Relaxed structures from a DFT study of a Si vacancy near the interface of HfO2 on Si(001)

They can include metastable forms and reference structures, such as a clean host or a free molecule. Learned potentials proposed many of the starting structures, and made any amorphous part.

A periodic cell (H8Hf78O180Si207, charge -2), relaxed in HSE06:
473
Lattice="10.8885 10.8885 0 -10.8885 10.8885 0 -0.3885 -0.5417 31.6355" pbc="T T T"
O -4.454 9.595 -0.003
O 1.291 9.363 0.186
O 1.323 20.256 0.18
O 1.164 4.154 0.293
O 1.115 15.016 0.329
Si -3.293 8.422 0.426
Si 7.617 8.391 0.403
Si 0.131 10.501 0.418
Si 5.335 10.712 0.438
Si 0.159 21.389 0.421
Si -5.56 10.751 0.481
Si 2.385 3.094 0.577
Si 2.356 13.975 0.58
Si -0.039 5.202 0.668
Si 2.353 8.236 0.721
Si 5.799 15.882 0.744
Si -0.069 16.09 0.691
Si -3.493 14.086 0.807
Si 7.407 14.092 0.764
Si -5.09 15.875 0.75
Si 2.39 19.162 0.765
Si 1.219 1.332 1.709
Si -1.6 9.515 1.717
Si 9.31 9.496 1.695
Si 1.194 12.216 1.708
Si 6.508 12.232 1.849
Si -1.611 4.045 1.935
Si -4.236 6.823 1.918
Si 6.671 6.807 1.915
Si 3.898 9.517 1.892
Si -4.417 12.266 1.927
Si 3.941 15.006 1.943
Si 3.939 4.135 1.963
Si 1.11 6.758 1.996
Si -6.996 9.586 1.971
Si -1.651 14.954 1.998
Si 1.123 17.65 1.981
Si -2.915 10.898 3.15
Si 7.995 10.88 3.117
Si -0.184 2.622 3.154
Si 5.257 8.136 3.236
Si -0.298 8.175 3.212
Si 2.519 10.919 3.191
Si -0.209 13.509 3.179
Si -0.281 19.053 3.208
Si -2.867 5.493 3.301
Si 2.555 5.463 3.317
Si -5.632 8.164 3.269
Si -8.361 11.008 3.289
Si 5.192 13.554 3.29
Si 2.563 16.344 3.294
Si -5.734 13.602 3.374
Si -2.942 16.37 3.394
Si 1.121 9.545 4.525
Si 6.653 9.519 4.524
Si 9.342 12.196 4.541
Si 1.169 14.91 4.545
Si 1.135 20.425 4.53
Si 1.157 4.014 4.554
Si 3.902 6.834 4.648
Si -4.266 9.567 4.575
Si -1.596 12.228 4.586
Si 3.857 12.207 4.637
Si 6.614 14.954 4.572
Si 3.892 17.707 4.642
Si -1.544 6.828 4.665
Si -4.425 15.026 4.742
Si -1.527 17.706 4.663
Si -7.103 12.377 4.803
Si -0.141 5.429 5.913
Si 2.469 8.169 5.905
Si 5.275 10.837 5.92
Si -0.228 10.863 5.93
Si 10.685 10.854 5.931
Si 7.998 13.582 5.906
Si -0.156 16.29 5.939
Si 2.5 19.072 5.934
Si -2.929 8.195 5.958
Si 7.974 8.177 5.95
Si -5.645 10.924 5.96
Si -2.969 13.609 5.952
Si 2.506 13.584 5.96
Si 5.258 16.306 5.953
Si 2.472 2.951 6.201
Si 5.017 5.455 6.199
Si 1.142 1.344 7.273
Si -1.501 4.042 7.252
Si 1.409 6.563 7.277
Si -4.26 6.789 7.289
Si 6.613 6.807 7.272
Si -6.995 9.518 7.282
Si -1.514 9.469 7.328
Si 3.903 9.467 7.257
Si 9.341 9.506 7.312
Si 1.151 12.208 7.289
Si 6.636 12.21 7.274
Si -1.548 14.943 7.277
Si 3.893 14.939 7.309
Si 1.189 17.662 7.305
Si -4.361 12.318 7.366
Si 3.214 4.758 7.971
Si -2.863 5.411 8.591
Si -0.066 8.007 8.575
Si -5.641 8.134 8.634
Si 2.551 10.837 8.598
Si -8.348 10.888 8.621
Si -0.192 13.58 8.639
Si 5.273 13.563 8.644
Si -2.911 16.312 8.614
Si -0.175 2.682 8.658
Si 5.257 8.114 8.651
Si -2.924 10.875 8.654
Si 7.98 10.856 8.671
Si -5.822 13.769 8.657
Si 2.548 16.304 8.68
Si -0.189 19.015 8.662
Si 1.415 4.007 9.782
Si 3.957 6.516 9.779
Si -4.223 4.067 9.95
Si 1.245 9.415 9.937
Si -1.534 1.339 10.001
Si -1.463 6.709 9.968
Si -6.956 6.769 10.025
Si -9.676 9.499 9.972
Si -4.265 9.465 10.002
Si 6.595 9.48 10.003
Si -6.97 12.201 10.003
Si -1.515 12.2 10
Si 3.886 12.186 9.98
Si -4.234 14.922 9.97
Si 1.173 14.919 10.017
Si -1.546 17.628 10.005
Si -0.02 5.322 11.236
Si 2.632 7.979 11.194
Si -0.136 -0.022 11.326
Si -2.87 2.732 11.327
Si 5.324 5.379 11.34
Si -2.895 8.043 11.3
Si 7.941 8.075 11.343
Si -0.103 10.815 11.285
Si -2.853 13.607 11.326
Si 2.536 2.638 11.352
Si -5.579 5.377 11.351
Si -8.329 8.142 11.351
Si -5.647 10.818 11.358
Si 5.227 10.831 11.358
Si 2.543 13.54 11.363
Si -0.172 16.284 11.388
Si -1.514 9.452 12.545
Si 1.282 6.709 12.63
Si 9.355 9.471 12.564
Si -4.292 12.283 12.6
Si 6.581 12.296 12.603
Si -1.443 4.041 12.691
Si 3.95 3.993 12.666
Si 3.884 9.382 12.681
Si 1.204 12.163 12.745
Si 3.94 14.892 12.688
Si 1.244 17.639 12.701
Si 1.207 1.3 12.77
Si -4.231 6.703 12.755
Si 6.631 6.699 12.778
Si -6.99 9.46 12.77
Si -1.512 14.914 12.774
Si -2.884 10.891 13.772
Si 7.988 10.911 13.785
Si -0.161 8.093 13.88
Si -0.194 19.017 13.935
Si 2.664 5.369 14.043
Si -0.114 2.701 14.132
Si -2.838 5.338 14.125
Si -5.645 8.048 14.103
Si 5.229 8.054 14.102
Si 2.56 10.785 14.112
Si -5.612 13.557 14.095
Si -0.107 13.573 14.133
Si 5.272 13.559 14.103
Si 2.649 16.27 14.061
Si -8.336 10.831 14.171
Si -2.88 16.234 14.179
Si -4.198 9.563 15.123
Si 6.678 9.568 15.123
Si -1.637 1.3 15.267
Si -1.394 6.742 15.349
Si -1.631 12.171 15.262
Si -9.76 9.394 15.405
Si 1.129 9.376 15.368
Si -1.412 17.633 15.383
Si -4.266 4.007 15.538
Si 1.323 4.069 15.479
Si 3.96 12.142 15.505
Si -6.913 12.168 15.535
Si 1.318 14.948 15.485
Si -6.949 6.685 15.591
Si 3.932 6.684 15.586
Si -4.288 14.885 15.567
Si -2.752 8.317 16.393
Si 8.122 8.33 16.405
Si -0.546 10.565 16.524
Si 10.333 10.58 16.535
Si 1.998 7.585 16.606
Si 2.001 18.471 16.613
Si 0.345 5.839 16.678
Si -5.322 10.849 16.721
Si 5.556 10.853 16.718
Si -3.195 13.151 16.731
Si 7.683 13.16 16.73
Si 0.343 16.726 16.685
Si 2.927 13.815 16.847
Si 2.923 2.943 16.862
Si 5.151 5.177 17.076
Si 5.163 16.059 17.059
O -1.694 9.458 17.178
O 9.178 9.476 17.184
O -3.861 7.626 17.321
O 7.003 7.647 17.324
O -4.234 11.969 17.287
O 6.631 11.988 17.28
O 4.064 14.858 17.514
O 4.042 3.993 17.551
H -2.521 2.816 17.928
H -2.495 13.689 17.924
O -0.288 0.399 18.005
H 2.2 8.029 18.004
O -5.863 9.88 17.956
O 5.014 9.892 17.957
O -0.276 11.275 17.993
H 2.209 18.89 18.017
O -0.032 5.405 18.191
O -0.021 16.29 18.2
O 2.352 2.308 18.259
O 2.361 13.191 18.252
O -5.152 5.731 18.494
O 5.737 5.741 18.504
Hf -4.9 7.984 18.994
Hf 5.983 7.989 19.009
Hf -1.655 10.219 19.281
Hf 9.232 10.221 19.289
Hf 1.004 1.387 19.436
O -3.171 8.975 19.403
O 7.721 8.972 19.41
Hf 1.005 12.277 19.43
O -9.199 10.294 19.539
O 1.688 10.295 19.538
O -6.965 7.892 19.571
O 3.918 7.893 19.573
Hf -7.191 9.999 19.702
Hf 3.693 10 19.701
O -0.305 2.83 19.776
O -0.305 13.717 19.769
Hf -0.761 4.85 19.943
O -2.295 6.142 19.862
O -2.798 11.768 19.882
O 8.09 11.77 19.883
O -6.55 11.953 19.935
O 4.338 11.951 19.944
Hf -0.761 15.738 19.948
O -2.295 17.03 19.862
O -4.915 13.897 20.056
O 5.975 13.894 20.057
Hf -6.947 14.06 20.203
Hf 3.944 14.057 20.207
O -0.783 8.75 20.309
O -0.778 19.637 20.311
Hf -4.052 4.95 20.441
Hf -4.053 15.839 20.444
O 2.488 4.568 20.484
O 2.491 15.455 20.482
O -2.374 3.769 20.634
O -5.395 9.738 20.631
O 5.494 9.732 20.627
O -2.374 14.656 20.635
O -4.368 7.111 20.707
O 6.523 7.112 20.717
O -0.393 0.375 20.762
O -0.392 11.264 20.754
Hf -4.635 11.784 20.779
Hf 6.254 11.782 20.781
O 4.819 5.062 21.049
O -8.795 12.868 21.049
O 2.093 12.869 21.045
O 4.821 15.949 21.049
Hf 3.347 6.623 21.134
Hf 3.352 17.513 21.134
Hf -2.516 7.846 21.161
Hf -2.511 18.732 21.164
Hf -1.667 2.006 21.363
Hf -1.667 12.892 21.361
O 0.342 5.279 21.535
Hf -10.025 9.585 21.471
Hf 0.861 9.586 21.469
O 0.346 16.168 21.536
O 1.523 7.651 21.574
O -7.933 10.077 21.628
O 2.953 10.075 21.628
O 1.527 18.539 21.577
O -3.27 9.898 21.895
O 7.62 9.897 21.896
O -3.555 12.816 22.19
O 7.333 12.816 22.19
O -6.857 13.787 22.237
O 4.033 13.785 22.239
Hf 1.666 3.817 22.276
O -6.453 7.673 22.325
O 4.433 7.671 22.324
Hf 1.668 14.705 22.275
O -1.744 6.372 22.429
O -1.742 17.256 22.43
O -0.218 2.823 22.549
O -3.982 4.955 22.491
O -0.216 13.711 22.544
O -3.983 15.839 22.493
O -5.645 11.379 22.647
O 5.244 11.372 22.646
Hf -7.695 11.764 22.736
Hf 3.194 11.761 22.735
Hf -5.189 9.129 22.76
Hf 5.701 9.124 22.76
O 3.039 5.448 22.932
O -0.686 8.752 22.86
O 3.042 16.336 22.933
O -0.686 19.638 22.86
Hf 0.165 6.775 22.997
Hf 0.167 17.662 22.999
O -3.476 7.967 23.235
O 7.416 7.966 23.238
O 1.093 10.664 23.249
Hf -5.87 15.432 23.219
Hf 5.022 15.431 23.22
O -9.796 10.662 23.252
O -1.641 11.65 23.399
O 9.246 11.65 23.402
O 2.04 2.27 23.671
Hf -2.265 9.759 23.714
Hf 8.625 9.758 23.715
O 2.041 13.157 23.669
Hf -3.044 6.018 24.024
Hf -3.044 16.903 24.024
Hf 0.216 1.49 24.086
O 0.87 5.057 24.062
Hf -4.11 12.384 24.099
Hf 0.217 12.379 24.084
Hf 6.781 12.383 24.1
O 0.872 15.943 24.063
O 1.643 7.74 24.346
O 1.645 18.627 24.348
O -4.211 10.364 24.423
O 6.678 10.363 24.426
O -4.922 14.135 24.39
O 5.976 14.137 24.388
O -5.144 5.997 24.522
O 5.747 5.996 24.521
O -7.572 10.645 24.491
O 3.316 10.643 24.488
O -0.947 6.66 24.845
O -5.909 8.598 24.766
O 4.982 8.596 24.763
O -0.944 17.547 24.847
Hf 2.618 6.005 24.953
Hf 2.619 16.89 24.953
O 3.675 4.261 25.094
O 3.676 15.145 25.095
O -2.335 4.43 25.232
O -2.335 15.315 25.231
Hf -9.22 9.591 25.267
Hf 1.667 9.591 25.265
O 0.255 2.869 25.544
O 0.253 13.757 25.543
O -5.753 12.232 25.618
O 5.133 12.233 25.608
O -2.032 9.62 25.707
O 8.859 9.618 25.709
Hf -0.363 4.816 25.778
O -3.225 7.06 25.841
O -10.146 11.304 25.789
O 0.743 11.306 25.787
O -2.904 12.408 25.772
O 7.987 12.409 25.772
Hf -0.365 15.702 25.779
O -3.223 17.945 25.842
Hf -6.101 10.281 25.906
Hf 4.789 10.279 25.9
Hf -5.199 7.263 26.108
Hf 5.692 7.261 26.108
Hf -6.499 13.899 26.411
Hf 4.385 13.893 26.412
O -7.222 6.844 26.49
O 3.671 6.843 26.488
O 1.424 5.68 26.554
Hf -1.461 7.785 26.572
O 1.423 16.561 26.555
Hf -1.459 18.671 26.574
O 0.352 8.735 26.719
O 0.355 19.618 26.721
O -7.83 9.513 26.789
O 3.058 9.51 26.782
Hf -3.072 3.289 26.872
O -4.939 4.169 26.915
Hf -3.072 14.175 26.874
O -4.933 15.061 26.915
O -4.66 9.195 27.059
O 6.228 9.192 27.058
Hf 8.028 10.75 27.324
Hf -2.863 10.752 27.325
Hf 0.498 1.836 27.363
O 2.529 2.7 27.355
O -1.093 3.4 27.366
Hf 0.495 12.724 27.362
O 2.524 13.588 27.355
O -1.093 14.289 27.366
O -0.98 6.004 27.517
O -0.98 16.891 27.522
O -1.051 0.506 27.864
O -1.051 11.394 27.862
O -6.371 11.2 27.965
O 4.516 11.203 27.951
O -3.761 12.582 28.046
O 7.125 12.58 28.041
O -4.765 6.731 28.127
Hf 2.37 6.677 28.131
O 6.127 6.728 28.125
Hf 2.357 17.561 28.128
O -1.964 8.914 28.215
O 8.929 8.915 28.215
O -9.442 11.119 28.553
O 1.446 11.118 28.552
O -3.054 4.326 28.746
O 3.699 5.277 28.673
Hf -0.061 9.736 28.709
O 3.691 16.167 28.672
Hf -0.059 20.625 28.709
Hf -7.76 9.944 28.818
Hf 3.129 9.943 28.812
O -6.136 13.829 28.788
O 4.745 13.828 28.794
O -3.049 15.211 28.751
Hf -5.025 4.881 28.903
Hf -5.022 15.768 28.908
Hf -0.768 4.641 29.033
O -9.243 8.471 28.989
O 1.642 8.474 28.988
Hf -0.779 15.525 29.04
O 0.551 2.988 29.087
O 0.546 13.878 29.089
Hf 2.522 3.623 29.178
O 1.23 5.374 29.187
O -6.53 8.433 29.241
O 4.348 8.415 29.219
Hf -4.55 8.481 29.197
Hf 6.335 8.474 29.199
O -3.944 10.432 29.196
O 6.944 10.428 29.192
Hf 2.516 14.512 29.176
O 1.224 16.263 29.198
Hf -5.229 12.047 29.303
Hf 5.66 12.045 29.292
O -3.442 7.401 30.532
O 7.464 7.371 30.507
O -0.672 10.266 30.525
O 10.234 10.265 30.53
O 4.423 10.845 30.636
O -6.456 10.871 30.669
O -5.527 4.868 30.813
O -8.125 13.347 30.777
O 2.736 13.353 30.782
O -5.524 15.745 30.816
O -1.105 5.13 30.915
H 7.21 13.219 30.91
O -1.126 15.998 30.928
H -3.677 13.174 30.963
H 2.61 7.024 31.193
H 2.713 17.97 31.264
O 6.056 9.016 31.585
